Relaxed structures from a DFT study of the intrinsic stacking fault on (111) in a random zinc-blende Cd0.25Zn0.75Te alloy

They can include metastable forms and reference structures, such as a clean host or a free molecule. Learned potentials proposed many of the starting structures, and made any amorphous part.

The alloy (18 Cd, 72 Te and 54 Zn atoms), relaxed in r2SCAN:
144
Lattice="13.2026 -7.6225 0 0 15.2451 0 -2.2004 1.2704 21.5865" pbc="T T T"
Cd 6.523 -1.232 0.373
Cd 11.025 -1.223 0.427
Cd 0.053 2.503 0.44
Zn 4.414 2.601 0.438
Zn 8.772 10.055 0.4
Zn 8.78 2.634 0.468
Zn 6.604 6.332 0.482
Zn 11.004 6.321 0.468
Zn 2.295 6.371 0.477
Zn 4.378 10.099 0.473
Zn 2.182 13.975 0.52
Zn 0.029 10.197 0.56
Te 4.438 2.58 3.123
Te 8.793 2.732 3.132
Te 2.219 6.301 3.144
Te 11.061 6.383 3.137
Te 4.241 10.047 3.138
Te 8.824 10.012 3.052
Te 6.464 -1.193 3.176
Te 11.107 -1.205 3.236
Te 6.585 6.367 3.159
Te -0.04 10.168 3.212
Te 2.208 13.952 3.196
Te 0.182 2.444 3.255
Zn 11.009 3.891 4.04
Zn 8.828 7.542 4.011
Zn 2.145 11.415 4.049
Cd 6.559 11.373 4.015
Cd 11.051 -3.872 4.116
Zn 4.334 0.08 4.054
Cd 8.775 0.093 4.112
Zn 2.287 3.808 4.087
Zn 6.582 3.867 4.06
Zn 0.096 7.638 4.055
Zn 4.368 7.56 4.054
Zn 0.045 15.192 4.113
Te 4.391 0.152 6.705
Te 2.232 3.797 6.749
Te 6.61 3.865 6.732
Te 10.999 3.943 6.697
Te 0.09 7.543 6.703
Te 4.313 7.544 6.714
Te 8.929 7.559 6.667
Te 2.085 11.35 6.706
Te 6.701 -3.78 6.811
Te 0.045 -0.008 6.778
Te 11.044 -3.835 6.927
Te 8.675 -0.038 6.911
Zn 2.204 1.294 7.631
Cd 11.027 1.299 7.646
Zn 0.07 5.061 7.628
Zn 8.805 5.094 7.643
Zn 2.189 8.85 7.641
Zn 11.043 8.842 7.644
Zn 0 12.716 7.648
Zn 8.847 -2.56 7.712
Cd 4.345 -2.504 7.662
Zn 6.554 1.372 7.659
Zn 4.396 5.055 7.653
Cd 6.631 8.809 7.69
Te 8.8 -2.661 10.336
Te 2.322 1.199 10.286
Te 6.593 1.431 10.311
Te 4.408 5.084 10.324
Te 8.784 5.107 10.326
Te 0.139 5.155 10.271
Te 10.921 8.783 10.291
Te 2.182 8.881 10.312
Te 0.007 12.702 10.32
Te 10.985 1.426 10.45
Te 6.591 8.84 10.5
Te 4.268 12.6 10.473
Cd 0.011 2.514 11.233
Zn 4.391 2.575 11.244
Zn 11.005 6.294 11.193
Zn 2.27 6.381 11.23
Zn 4.36 10.068 11.249
Zn 8.815 10.1 11.229
Zn 0.032 10.192 11.231
Cd 11.029 -1.25 11.323
Cd 6.56 -1.223 11.262
Zn 8.767 2.624 11.266
Zn 6.584 6.299 11.254
Zn 2.156 13.976 11.257
Te 11.13 6.286 13.844
Te 8.961 -4.999 13.865
Te 2.191 -1.13 13.917
Te 4.348 2.555 13.916
Te 8.749 2.559 13.935
Te 6.497 6.247 13.907
Te 2.183 6.327 13.902
Te 4.39 9.992 13.883
Te -0.087 10.077 13.877
Te 10.983 -1.244 14.141
Te 6.564 -1.104 14.069
Te -0.002 2.589 14.055
Zn 10.98 3.784 14.709
Cd 6.608 -3.813 14.842
Zn -0.004 0.047 14.821
Zn 2.207 3.833 14.844
Zn 6.537 3.764 14.808
Zn 4.362 7.527 14.847
Zn 0.034 7.598 14.826
Cd 8.815 7.593 14.789
Cd 2.174 11.447 14.833
Zn 11.046 -3.77 14.945
Zn 4.347 0.082 14.901
Zn 8.785 0.067 14.911
Te 11 3.826 17.346
Te -0.027 0.132 17.472
Te 6.456 3.749 17.46
Te 2.213 3.83 17.51
Te 0.172 7.569 17.477
Te 4.453 7.582 17.523
Te 11.007 -3.762 17.603
Te 4.31 -0.021 17.578
Te 8.663 -0.048 17.558
Te 8.797 7.773 17.598
Te 2.318 11.343 17.635
Te 6.581 11.409 17.659
Zn 11.013 -6.293 18.446
Zn 8.768 -2.565 18.434
Cd 11.039 1.229 18.402
Zn 2.149 1.328 18.404
Zn 6.498 1.27 18.394
Zn 0.05 5.088 18.401
Zn 4.371 5.08 18.436
Cd 8.741 5.086 18.443
Zn 2.298 8.823 18.469
Zn 6.573 8.888 18.488
Cd 0.022 12.742 18.477
Zn 4.416 12.693 18.49
Te 6.58 1.448 21.046
Te 8.697 -2.611 21.085
Te 2.013 1.384 21.072
Te 4.401 5.108 21.119
Te 0.108 5.183 21.07
Te 10.996 8.736 21.101
Te 2.256 8.872 21.143
Te 4.374 12.576 21.149
Te 6.6 8.804 21.152
Te -2.021 8.989 21.215
Te 8.829 5.06 21.265
Te 0.016 12.716 21.295

The alloy (18 Cd, 72 Te and 54 Zn atoms), relaxed in r2SCAN:
144
Lattice="13.2026 -7.6225 0 0 15.2451 0 0 -2.5408 21.5853" pbc="T T T"
Cd 8.732 -5.068 0.365
Cd 0.051 2.586 0.411
Zn 4.47 2.574 0.431
Zn 10.967 6.245 0.421
Cd 2.244 -1.287 0.469
Zn 6.606 -1.196 0.464
Zn 10.982 -1.167 0.474
Zn 8.779 2.52 0.492
Zn 6.552 6.28 0.457
Zn 2.247 6.367 0.48
Zn 4.389 10.118 0.51
Zn 13.196 2.487 0.551
Te 6.632 -1.229 3.141
Te 10.991 -1.074 3.138
Te 4.407 2.495 3.108
Te 6.432 6.238 3.12
Te 11.024 6.21 3.072
Te 8.669 -5.01 3.173
Te 0.117 2.608 3.22
Te 8.769 2.557 3.169
Te 2.169 6.349 3.151
Te 4.413 10.117 3.19
Te 0.05 10.184 3.197
Te 2.381 -1.366 3.28
Zn 6.534 -3.742 4.047
Zn 11.011 3.736 4.027
Zn 2.302 3.836 4.042
Zn 6.549 3.752 4.042
Zn 4.336 7.588 4.045
Cd 8.746 7.56 4.02
Zn 0.019 7.677 4.043
Cd 10.983 -3.721 4.096
Cd 0.05 -0.051 4.128
Zn 4.483 0.011 4.088
Zn 8.78 0.059 4.071
Zn 2.257 11.372 4.118
Te 6.589 -3.663 6.699
Te 8.813 0.053 6.739
Te 2.292 3.732 6.692
Te 6.507 3.735 6.705
Te 11.125 3.748 6.681
Te 4.277 7.531 6.7
Te 0.002 7.74 6.7
Te 4.434 -0.008 6.75
Te 8.893 7.649 6.816
Te 2.248 11.424 6.784
Te 10.876 -3.856 6.898
Te 0.042 -0.024 6.936
Zn 4.406 -2.514 7.629
Zn 2.271 1.254 7.627
Zn 11.011 1.279 7.643
Zn 4.386 5.036 7.644
Cd 0.024 5.097 7.647
Zn 2.198 8.901 7.65
Zn 11.043 -6.375 7.709
Zn 8.755 -2.446 7.651
Zn 6.597 1.25 7.652
Cd 8.823 4.994 7.697
Cd 6.535 8.927 7.658
Zn 0.042 12.652 7.651
Te 11.001 -6.472 10.334
Te 4.522 -2.606 10.284
Te 8.793 -2.382 10.303
Te 2.34 1.347 10.271
Te 6.608 1.282 10.321
Te 10.988 1.302 10.328
Te 13.119 4.976 10.301
Te 4.385 5.073 10.315
Te 2.205 8.893 10.322
Te 13.184 -2.385 10.448
Te 8.791 5.028 10.507
Te 6.46 8.79 10.471
Cd 8.758 -5.039 11.248
Cd 2.212 -1.294 11.237
Zn 6.594 -1.228 11.231
Zn 4.468 2.575 11.233
Zn 11.011 6.293 11.239
Zn 2.232 6.381 11.229
Zn 0.007 10.11 11.205
Zn 10.965 -1.183 11.253
Zn 8.785 2.485 11.262
Cd 0.027 2.562 11.321
Zn 6.566 6.261 11.255
Zn 4.35 10.171 11.258
Te 6.552 -1.249 13.901
Te 10.949 -1.246 13.919
Te 8.696 2.426 13.917
Te 4.38 2.518 13.906
Te 6.611 6.18 13.891
Te 2.117 6.265 13.874
Te 11.156 6.438 13.878
Te 0.141 10.098 13.86
Te 4.392 10.308 13.917
Te 13.185 -5.052 14.138
Te 8.773 -4.931 14.053
Te 2.199 -1.224 14.061
Zn 13.181 -0.034 14.704
Zn 8.739 -0.061 14.82
Zn 4.409 0.021 14.839
Zn 6.56 3.714 14.85
Zn 2.232 3.79 14.837
Cd 11.016 3.777 14.781
Cd 4.387 7.632 14.81
Zn 6.564 -3.724 14.857
Zn 10.983 -3.734 14.881
Zn 0.043 0.046 14.944
Cd 8.813 7.624 14.901
Zn 2.206 11.486 14.856
Te 13.2 0 17.338
Te 6.539 -3.815 17.524
Te 10.859 -3.829 17.523
Te 8.658 -0.089 17.477
Te 4.418 0.022 17.503
Te 2.361 3.771 17.491
Te 6.643 3.766 17.525
Te 2.192 11.584 17.516
Te 0.005 0.069 17.601
Te 10.991 3.954 17.589
Te 4.545 7.527 17.61
Te 8.789 7.621 17.725
Zn 10.99 -6.313 18.436
Zn 8.705 -2.565 18.446
Zn 4.415 -2.479 18.399
Zn 2.26 1.283 18.4
Zn 6.58 1.259 18.432
Cd 10.943 1.263 18.43
Cd 0.019 5.037 18.438
Zn 13.195 5.16 18.431
Cd 2.241 8.911 18.424
Zn 4.493 5.019 18.478
Zn 8.765 5.067 18.486
Zn 6.597 8.937 18.476
Te 10.994 -6.17 21.084
Te 8.788 -2.514 21.128
Te 4.495 -2.441 21.068
Te 6.644 1.253 21.113
Te 2.369 1.359 21.068
Te 8.761 4.923 21.143
Te 13.09 5.006 21.077
Te 6.417 9.015 21.127
Te 4.43 5.074 21.154
Te 2.174 8.729 21.231
Te 11.008 1.168 21.25
Te 0.029 5.071 21.26

The alloy (18 Cd, 72 Te and 54 Zn atoms), relaxed in r2SCAN:
144
Lattice="13.2026 -7.6225 0 0 15.2451 0 2.2004 1.2704 21.5847" pbc="T T T"
Zn 13.181 -5.189 0.395
Cd 10.908 -1.255 0.384
Cd 4.439 2.5 0.42
Cd 2.262 6.376 0.43
Zn 8.761 10.115 0.449
Zn 6.565 -1.281 0.486
Zn 8.789 2.587 0.485
Zn 6.668 6.368 0.467
Zn 11.005 6.363 0.497
Zn 4.445 10.185 0.481
Zn 2.204 13.959 0.479
Zn 13.199 2.647 0.562
Te 13.228 -5.223 3.046
Te 6.611 6.303 3.134
Te 8.634 10.061 3.115
Te 2.258 14.011 3.143
Te 6.598 -1.301 3.169
Te 10.856 -1.196 3.189
Te 4.581 2.441 3.239
Te 8.827 2.576 3.159
Te 13.205 2.739 3.206
Te 2.323 6.411 3.237
Te 10.986 6.387 3.174
Te 4.371 10.161 3.154
Cd 10.954 -3.876 4.014
Zn 8.757 7.575 4.042
Zn 13.232 7.555 4.02
Zn 6.536 11.413 4.032
Zn 2.239 11.516 4.043
Zn 4.448 -0.052 4.107
Zn 8.718 0.068 4.06
Cd 13.183 0.074 4.108
Cd 2.257 3.746 4.12
Zn 6.672 3.813 4.092
Zn 10.975 3.884 4.075
Zn 4.502 7.649 4.054
Te 8.787 0.148 6.709
Te 11.006 3.873 6.744
Te 4.49 7.551 6.701
Te 8.706 7.551 6.705
Te 13.335 7.562 6.673
Te 6.482 11.349 6.692
Te 2.211 11.568 6.699
Te 11.102 -3.784 6.81
Te 4.45 -0.006 6.773
Te 6.627 3.805 6.753
Te 13.077 -0.041 6.911
Te 2.245 3.787 6.929
Zn 2.248 1.22 7.646
Zn 6.604 1.3 7.631
Zn 4.467 5.07 7.633
Zn 13.212 5.093 7.64
Cd 2.222 8.923 7.648
Zn 6.587 8.855 7.644
Zn 13.249 -2.562 7.711
Cd 8.744 -2.51 7.654
Zn 10.954 1.371 7.655
Zn 8.79 5.065 7.655
Cd 11.029 8.805 7.685
Zn 4.408 12.719 7.651
Te 13.205 -2.664 10.334
Te 2.12 1.162 10.292
Te 6.72 1.204 10.284
Te 10.991 1.432 10.308
Te 8.802 5.092 10.326
Te 13.187 5.104 10.325
Te 4.533 5.161 10.278
Te 6.58 8.88 10.317
Te 4.406 12.7 10.322
Te 8.664 -2.644 10.466
Te 10.986 8.835 10.495
Te 2.183 9.049 10.452
Zn 13.208 -5.151 11.221
Zn 6.551 -1.266 11.249
Cd 10.962 -1.227 11.243
Cd 4.412 2.517 11.236
Zn 8.79 2.582 11.239
Zn 6.664 6.382 11.244
Zn 8.76 10.071 11.246
Zn 4.433 10.19 11.241
Zn 2.203 13.919 11.192
Zn 13.167 2.62 11.266
Zn 10.987 6.295 11.255
Cd 2.222 6.378 11.335
Te 2.333 13.913 13.844
Te 13.352 -5.006 13.855
Te 6.588 -1.123 13.905
Te 13.159 2.55 13.936
Te 8.753 2.562 13.911
Te 10.91 6.24 13.908
Te 6.585 6.323 13.921
Te 8.798 9.996 13.879
Te 4.322 10.073 13.89
Te 10.977 -1.111 14.049
Te 4.405 2.592 14.057
Te 2.184 6.383 14.155
Zn 2.183 11.41 14.702
Zn 4.396 0.053 14.829
Zn 10.95 3.753 14.808
Zn 8.775 7.529 14.831
Cd 13.222 7.592 14.799
Cd 6.586 11.457 14.826
Cd 11.011 -3.809 14.855
Zn 8.759 0.079 14.852
Zn 13.182 0.06 14.93
Zn 2.233 3.846 14.917
Zn 6.612 3.826 14.871
Zn 4.44 7.596 14.861
Te 2.198 11.46 17.337
Te 8.724 -0.033 17.517
Te 4.371 0.14 17.484
Te 10.871 3.727 17.46
Te 6.617 3.809 17.544
Te 4.575 7.563 17.518
Te 8.874 7.588 17.502
Te 13.045 -0.061 17.583
Te 2.178 3.845 17.567
Te 13.202 7.774 17.61
Te 6.738 11.367 17.628
Te 10.98 -3.825 17.674
Zn 6.588 1.277 18.398
Zn 10.866 1.251 18.417
Zn 4.414 5.048 18.381
Zn 8.797 5.085 18.402
Cd 13.141 5.085 18.45
Zn 6.732 8.844 18.438
Cd 2.219 8.863 18.386
Zn 13.173 -2.581 18.468
Zn 8.826 -2.519 18.505
Zn 2.207 1.338 18.468
Zn 10.982 8.901 18.496
Cd 4.429 12.742 18.466
Te 4.29 5.007 21.038
Te 13.18 -2.683 21.131
Te 6.577 1.115 21.065
Te 10.809 1.378 21.081
Te 8.906 5.173 21.069
Te 6.778 8.966 21.099
Te 2.211 16.437 21.137
Te 8.822 -2.519 21.175
Te 11.034 8.876 21.162
Te 2.191 9.079 21.194
Te 13.199 5.101 21.273
Te 4.415 12.698 21.283

The alloy (18 Cd, 72 Te and 54 Zn atoms), relaxed in r2SCAN:
144
Lattice="13.2026 -7.6225 0 0 15.2451 0 0 -2.5408 21.5883" pbc="T T T"
Zn 10.961 8.815 0.329
Cd 8.764 -2.514 0.414
Cd 2.247 1.253 0.411
Zn 6.627 1.293 0.427
Zn 4.47 5.106 0.423
Zn 6.533 8.879 0.446
Zn 4.389 -2.54 0.478
Zn 10.983 1.326 0.491
Zn 8.769 5.05 0.471
Zn 13.18 5.049 0.493
Cd 0.056 5.117 0.477
Zn 2.233 8.933 0.499
Te 11.025 -6.352 2.97
Te 6.604 1.266 3.115
Te 8.792 4.908 3.133
Te 4.464 5.113 3.102
Te 6.446 8.992 3.117
Te 0 12.556 3.147
Te 4.348 -2.489 3.151
Te 8.663 -2.439 3.227
Te 10.987 1.2 3.153
Te 2.35 1.354 3.224
Te 2.211 8.911 3.164
Te 0.156 5.164 3.293
Zn 6.51 -3.747 4.047
Zn 11.009 3.708 4.023
Zn 6.567 3.762 4.029
Zn 4.357 7.612 4.032
Cd 8.748 7.6 3.98
Cd 10.988 -3.775 4.084
Cd 0.05 -0.031 4.091
Zn 4.463 0.008 4.076
Zn 8.767 0.062 4.092
Zn 2.333 3.862 4.078
Zn 0.025 7.7 4.068
Zn 2.224 11.417 4.067
Te 6.588 -3.684 6.707
Te 4.432 -0.023 6.749
Te 13.195 0.153 6.727
Te 2.29 3.736 6.727
Te 6.498 3.734 6.701
Te 11.123 3.752 6.684
Te 4.268 7.529 6.696
Te 2.248 11.445 6.75
Te 8.81 0.064 6.762
Te 8.894 7.663 6.786
Te 10.876 -3.869 6.892
Te 0.046 -0.014 6.908
Zn 4.409 -2.524 7.632
Zn 8.754 -2.452 7.646
Zn 2.276 1.248 7.635
Cd 0.011 5.116 7.64
Zn 2.202 8.926 7.648
Zn 0.043 12.663 7.637
Zn 11.045 -6.383 7.709
Zn 6.587 1.25 7.659
Zn 11 1.297 7.679
Zn 4.388 5.04 7.66
Cd 8.814 5.008 7.677
Cd 6.533 8.908 7.669
Te 11.004 -6.482 10.329
Te 4.526 -2.615 10.284
Te 8.798 -2.385 10.3
Te 2.34 1.34 10.277
Te 6.604 1.279 10.328
Te 13.123 4.976 10.287
Te 4.383 5.07 10.327
Te 2.207 8.9 10.321
Te 13.179 -2.386 10.446
Te 10.984 1.302 10.354
Te 8.787 5.029 10.492
Te 6.464 8.782 10.479
Cd 8.764 -5.042 11.242
Cd 2.216 -1.303 11.235
Zn 6.597 -1.235 11.231
Zn 4.466 2.569 11.244
Zn 11.012 6.282 11.229
Zn 2.227 6.384 11.224
Zn 0.008 10.116 11.206
Zn 10.965 -1.19 11.269
Zn 8.778 2.493 11.266
Cd 0.025 2.561 11.316
Zn 6.565 6.253 11.263
Zn 4.355 10.166 11.263
Te 6.559 -1.257 13.902
Te 10.954 -1.254 13.936
Te 8.696 2.437 13.921
Te 4.383 2.511 13.918
Te 6.602 6.177 13.897
Te 2.111 6.268 13.87
Te 11.159 6.43 13.865
Te 0.135 10.11 13.861
Te 4.396 10.305 13.921
Te 8.783 -4.932 14.048
Te 13.187 -5.059 14.135
Te 2.209 -1.227 14.055
Zn 13.182 -0.022 14.706
Zn 8.742 -0.053 14.811
Zn 4.419 0.009 14.85
Zn 2.231 3.791 14.828
Cd 11.013 3.783 14.806
Cd 4.377 7.631 14.818
Zn 2.208 11.485 14.849
Zn 6.573 -3.735 14.862
Zn 10.99 -3.749 14.902
Zn 0.048 0.034 14.929
Zn 6.56 3.713 14.865
Cd 8.815 7.618 14.874
Te -0.001 7.641 17.341
Te 10.869 -3.871 17.55
Te 6.559 -3.844 17.529
Te 8.66 -0.077 17.464
Te 4.427 -0.012 17.517
Te 2.355 3.76 17.479
Te 6.639 3.763 17.543
Te 2.196 11.577 17.507
Te 0.012 0.035 17.583
Te 10.979 3.967 17.618
Te 4.522 7.524 17.618
Te 8.786 7.601 17.695
Zn 10.996 -6.378 18.43
Zn 8.72 -2.554 18.408
Zn 4.427 -2.525 18.404
Zn 2.256 1.263 18.359
Zn 6.575 1.254 18.437
Cd 10.939 1.273 18.431
Cd 0.02 5.044 18.405
Zn 4.48 5.013 18.473
Zn 8.748 5.079 18.52
Cd 2.235 8.926 18.455
Zn 6.605 8.898 18.467
Zn 0.005 12.76 18.451
Te 2.351 1.342 21.006
Te 11.026 -6.461 21.069
Te 4.547 -2.62 21.065
Te 8.826 -2.398 21.064
Te 6.613 1.267 21.11
Te 13.133 4.988 21.1
Te 4.375 5.076 21.138
Te 6.471 8.827 21.113
Te 10.981 1.29 21.249
Te 8.718 5.039 21.181
Te 0.003 5.259 21.211
Te 2.188 8.918 21.267

The alloy (18 Cd, 72 Te and 54 Zn atoms), relaxed in r2SCAN:
144
Lattice="13.2026 -7.6225 0 0 15.2451 0 2.2004 1.2704 21.5839" pbc="T T T"
Cd 0.048 5.114 0.347
Cd 2.239 1.232 0.421
Zn 6.623 1.304 0.432
Zn 4.504 5.121 0.406
Zn 10.956 8.781 0.431
Zn 6.574 8.87 0.441
Cd 8.757 -2.516 0.456
Zn 10.961 1.363 0.477
Zn 8.774 5.083 0.48
Zn 13.172 5.078 0.506
Zn 2.265 8.955 0.51
Zn 4.4 12.71 0.47
Te 13.235 -2.555 3.141
Te 6.539 1.307 3.119
Te 10.85 1.358 3.13
Te 4.551 5.156 3.074
Te 11 8.701 3.106
Te 6.657 8.927 3.114
Te 4.408 12.73 3.143
Te 2.208 1.105 3.235
Te 13.189 5.019 3.167
Te 8.787 5.072 3.152
Te 2.358 8.976 3.17
Te 8.647 -2.444 3.274
Cd 10.944 -3.884 4.042
Zn 6.628 3.81 4.041
Zn 4.513 7.647 4.013
Zn 8.769 7.577 4.029
Zn 2.232 11.497 4.036
Zn 4.438 -0.032 4.092
Zn 8.71 0.095 4.063
Cd 13.192 0.085 4.064
Cd 2.317 3.779 4.113
Zn 10.967 3.845 4.062
Zn 13.198 7.514 4.057
Zn 6.522 11.419 4.058
Te 8.793 0.15 6.717
Te 6.612 3.788 6.721
Te 11.007 3.867 6.739
Te 4.473 7.531 6.673
Te 8.694 7.547 6.699
Te 13.315 7.558 6.71
Te 6.452 11.332 6.716
Te 2.192 11.573 6.701
Te 11.088 -3.786 6.841
Te 4.458 -0.001 6.767
Te 13.073 -0.04 6.876
Te 2.259 3.794 6.925
Zn 2.249 1.222 7.641
Zn 6.608 1.299 7.639
Zn 4.476 5.065 7.64
Zn 8.777 5.053 7.633
Zn 6.564 8.832 7.644
Cd 2.216 8.92 7.634
Zn 13.252 -2.558 7.694
Cd 8.719 -2.513 7.663
Zn 10.962 1.37 7.658
Zn 13.199 5.09 7.667
Cd 11.005 8.802 7.712
Zn 4.388 12.725 7.658
Te 13.21 -2.661 10.321
Te 2.121 1.163 10.29
Te 6.723 1.203 10.289
Te 11 1.427 10.307
Te 8.802 5.086 10.31
Te 13.185 5.103 10.346
Te 4.544 5.158 10.279
Te 6.577 8.875 10.314
Te 4.402 12.708 10.327
Te 2.181 9.046 10.439
Te 8.659 -2.646 10.478
Te 10.985 8.836 10.518
Zn 13.215 -5.142 11.223
Cd 10.966 -1.234 11.242
Cd 4.412 2.514 11.237
Zn 8.798 2.579 11.23
Zn 6.671 6.38 11.244
Zn 4.428 10.19 11.226
Zn 2.203 13.925 11.207
Zn 6.55 -1.265 11.263
Zn 13.171 2.615 11.273
Zn 10.977 6.291 11.26
Cd 2.227 6.375 11.324
Zn 8.754 10.067 11.254
Te 13.361 -4.998 13.86
Te 6.592 -1.127 13.922
Te 13.157 2.549 13.941
Te 8.76 2.553 13.9
Te 10.893 6.238 13.915
Te 6.583 6.321 13.917
Te 8.792 9.987 13.889
Te 4.311 10.074 13.872
Te 2.335 13.917 13.86
Te 10.984 -1.118 14.049
Te 4.405 2.586 14.058
Te 2.186 6.376 14.142
Zn 2.18 11.41 14.708
Zn 6.621 3.819 14.845
Zn 10.945 3.751 14.811
Zn 4.432 7.6 14.839
Cd 13.209 7.595 14.783
Cd 6.573 11.445 14.82
Cd 11.009 -3.818 14.854
Zn 4.404 0.054 14.852
Zn 8.772 0.074 14.86
Zn 13.191 0.056 14.922
Zn 2.247 3.848 14.937
Zn 8.761 7.524 14.859
Te 2.203 11.46 17.342
Te 8.761 -0.03 17.528
Te 4.394 0.154 17.51
Te 10.871 3.73 17.463
Te 6.641 3.804 17.51
Te 4.559 7.576 17.493
Te 8.847 7.58 17.536
Te 13.077 -0.067 17.574
Te 2.216 3.858 17.592
Te 13.186 7.786 17.593
Te 6.719 11.347 17.62
Te 10.979 -3.829 17.673
Zn 13.182 -2.586 18.448
Zn 2.197 1.338 18.445
Zn 6.63 1.292 18.4
Zn 10.922 1.253 18.416
Zn 4.473 5.071 18.364
Zn 8.791 5.069 18.429
Cd 13.142 5.099 18.421
Cd 2.225 8.871 18.421
Zn 8.808 -2.533 18.467
Zn 6.69 8.834 18.468
Zn 10.961 8.897 18.495
Cd 4.433 12.749 18.463
Te 4.584 5.137 21.01
Te 13.193 -2.692 21.092
Te 6.75 1.198 21.059
Te 11.021 1.407 21.073
Te 8.839 5.084 21.1
Te 15.315 8.812 21.095
Te 6.597 8.903 21.132
Te 8.677 12.634 21.113
Te 13.18 5.133 21.238
Te 10.939 8.856 21.153
Te 2.209 9.107 21.23
Te 4.382 12.752 21.275

The alloy (18 Cd, 72 Te and 54 Zn atoms), relaxed in r2SCAN:
144
Lattice="13.2026 -7.6225 0 0 15.2451 0 -2.2004 1.2704 21.5871" pbc="T T T"
Cd 8.783 -2.528 0.333
Cd 2.226 1.252 0.447
Zn 6.602 1.323 0.397
Cd 0.06 5.106 0.436
Zn 4.462 5.102 0.435
Zn 6.562 8.826 0.444
Zn 10.968 8.783 0.413
Zn 11.011 1.354 0.507
Zn 8.77 5.076 0.468
Zn 2.24 8.926 0.493
Zn -0.031 12.709 0.508
Zn 4.361 12.714 0.471
Te 8.838 -2.535 3.129
Te 4.257 -2.431 3.135
Te 6.458 1.368 3.067
Te 8.782 5.015 3.135
Te 4.403 5.07 3.119
Te 6.601 8.717 3.112
Te 11.006 8.723 3.086
Te 11.138 1.355 3.169
Te 0.158 5.154 3.246
Te 2.272 8.923 3.156
Te -0.004 12.732 3.17
Te 2.138 1.314 3.268
Zn 4.346 0.076 4.046
Zn 6.571 3.843 4.046
Zn 11.016 3.87 4.036
Zn 8.817 7.522 4.008
Zn 4.389 7.564 4.04
Zn 2.153 11.44 4.035
Cd 6.534 11.393 4.007
Cd 11.085 -3.889 4.109
Cd 8.77 0.099 4.071
Zn 2.27 3.829 4.114
Zn 0.099 7.679 4.053
Zn -0.007 15.22 4.101
Te 4.41 0.138 6.706
Te 6.611 3.863 6.728
Te 10.993 3.953 6.701
Te 4.302 7.542 6.708
Te 0.072 7.555 6.709
Te 8.927 7.562 6.671
Te 2.068 11.351 6.699
Te 6.683 -3.781 6.811
Te 0.038 0.008 6.774
Te 2.232 3.798 6.777
Te 11.053 -3.836 6.924
Te 8.672 -0.039 6.879
Zn 2.217 1.285 7.627
Zn 0.069 5.072 7.64
Zn 2.179 8.852 7.645
Zn -0.008 12.729 7.648
Zn 8.843 -2.563 7.686
Cd 11.007 1.309 7.65
Zn 6.563 1.369 7.662
Zn 4.401 5.057 7.66
Zn 8.799 5.099 7.652
Cd 6.62 8.806 7.689
Zn 11.037 8.846 7.657
Cd 4.33 12.732 7.676
Te 8.802 -2.662 10.314
Te 2.328 1.194 10.282
Te 6.599 1.429 10.31
Te 4.409 5.087 10.329
Te 8.783 5.11 10.335
Te 0.136 5.159 10.281
Te 10.917 8.787 10.3
Te 2.181 8.881 10.316
Te 0.005 12.709 10.321
Te 10.979 1.428 10.452
Te 6.587 8.838 10.5
Te 4.261 12.598 10.485
Cd 6.566 -1.23 11.246
Cd 0.018 2.511 11.225
Zn 4.396 2.574 11.238
Zn 11.006 6.299 11.202
Zn 2.269 6.382 11.238
Zn 8.807 10.105 11.227
Zn 0.03 10.194 11.226
Cd 11.021 -1.248 11.32
Zn 8.766 2.625 11.274
Zn 6.583 6.299 11.265
Zn 4.361 10.065 11.256
Zn 2.151 13.978 11.27
Te 8.956 -4.998 13.862
Te 2.198 -1.13 13.929
Te 4.362 2.549 13.909
Te 8.755 2.553 13.941
Te 6.499 6.243 13.919
Te 2.186 6.32 13.912
Te 11.14 6.292 13.856
Te 4.4 9.988 13.891
Te -0.087 10.076 13.872
Te 0.012 2.58 14.047
Te 10.986 -1.246 14.138
Te 6.582 -1.119 14.054
Zn 10.982 3.786 14.707
Zn 0.007 0.05 14.848
Zn 2.221 3.819 14.844
Zn 6.544 3.756 14.816
Zn 0.034 7.598 14.826
Cd 8.817 7.594 14.788
Cd 2.178 11.44 14.825
Cd 6.61 -3.815 14.873
Zn 11.055 -3.779 14.917
Zn 4.373 0.072 14.882
Zn 8.788 0.058 14.918
Zn 4.362 7.525 14.856
Te 10.994 3.832 17.341
Te -0.01 0.146 17.505
Te 6.461 3.739 17.469
Te 2.232 3.803 17.509
Te 0.156 7.57 17.478
Te 4.442 7.585 17.533
Te 11.021 -3.774 17.568
Te 8.664 -0.067 17.568
Te 4.359 -0.032 17.554
Te 8.784 7.781 17.598
Te 2.311 11.339 17.627
Te 6.575 11.422 17.693
Zn 11.002 -6.287 18.441
Zn 8.801 -2.589 18.431
Cd 11.022 1.233 18.398
Zn 2.217 1.292 18.402
Zn 6.523 1.267 18.433
Zn 0.062 5.07 18.354
Zn 4.376 5.079 18.427
Cd 8.737 5.094 18.436
Zn 2.28 8.824 18.47
Zn 6.561 8.897 18.495
Cd 0.021 12.741 18.461
Zn 4.392 12.704 18.497
Te 0.161 5.137 21
Te 8.843 -2.699 21.07
Te 2.325 1.202 21.062
Te 6.63 1.436 21.092
Te 4.415 5.105 21.098
Te 10.926 8.812 21.09
Te 2.178 8.879 21.135
Te 4.252 12.615 21.148
Te 11.01 1.446 21.205
Te 6.546 8.852 21.152
Te 8.783 5.123 21.255
Te -0.038 12.73 21.273
